Relaxed structures from a DFT study of one Ca atom on free-standing monolayer 1H-MoS2 with a vacancy of one Mo and all its six S neighbours

They can include metastable forms and reference structures, such as a clean host or a free molecule. Learned potentials proposed many of the starting structures, and made any amorphous part.

A slab (CaMo26S48), relaxed in r2SCAN+rVV10:
75
Lattice="14.2758 8.2421 0 -14.2758 8.2421 0 0 0 17" pbc="T T F"
S -1.558 4.535 6.932
S 1.536 4.552 6.927
S -9.566 7.297 6.926
S 9.594 7.324 6.943
S -3.138 12.889 6.942
S 3.148 12.869 6.931
S -2.94 1.708 6.965
S 2.906 1.678 6.969
S -4.713 4.522 6.982
S 4.704 4.509 6.986
S 7.904 4.564 6.97
S -6.344 7.311 6.978
S -3.163 7.345 6.976
S 3.159 7.337 6.978
S 6.348 7.304 6.978
S -0.007 7.37 6.964
S -8.02 10.063 6.986
S -4.778 10.089 6.978
S 1.559 10.144 6.983
S 4.779 10.074 6.976
S 8.013 10.059 6.983
S -1.559 10.154 6.983
S 6.379 12.794 6.964
S 0.008 13.084 6.965
Mo -4.628 2.678 8.515
Mo -1.371 2.743 8.47
Mo 4.608 2.662 8.515
Mo 1.353 2.772 8.465
Mo -6.316 5.463 8.525
Mo -3.145 5.48 8.511
Mo -0.014 5.502 8.501
Mo 3.137 5.47 8.51
Mo 6.313 5.46 8.528
Mo 9.528 5.502 8.505
Mo -11.199 8.028 8.466
Mo 11.244 8.09 8.471
Mo -7.971 8.225 8.51
Mo -4.762 8.249 8.529
Mo 4.762 8.238 8.529
Mo 7.973 8.224 8.512
Mo -1.579 8.292 8.526
Mo 1.572 8.284 8.525
Mo -6.392 10.98 8.528
Mo -3.169 11.036 8.512
Mo 3.174 11.022 8.511
Mo 6.39 10.972 8.526
Mo 0.004 11.14 8.515
Mo 4.757 13.722 8.501
Mo -1.648 13.934 8.47
Mo 1.691 13.926 8.468
S 9.635 7.329 10.046
Ca 14.249 8.225 9.954
S -3.113 12.923 10.045
S -2.81 1.636 10.061
S 2.75 1.588 10.051
S -4.697 4.519 10.064
S -1.538 4.499 10.052
S 1.517 4.509 10.05
S 4.688 4.506 10.063
S 7.921 4.574 10.07
S -9.613 7.302 10.051
S -6.36 7.315 10.071
S -3.159 7.328 10.073
S -0.007 7.349 10.07
S 3.154 7.32 10.072
S 6.362 7.31 10.074
S 8.023 10.048 10.064
S -8.031 10.05 10.063
S -4.765 10.098 10.073
S 4.766 10.086 10.073
S -1.563 10.168 10.064
S 1.564 10.159 10.064
S 6.36 12.805 10.07
S 3.127 12.904 10.052
S 0.012 13.232 10.06
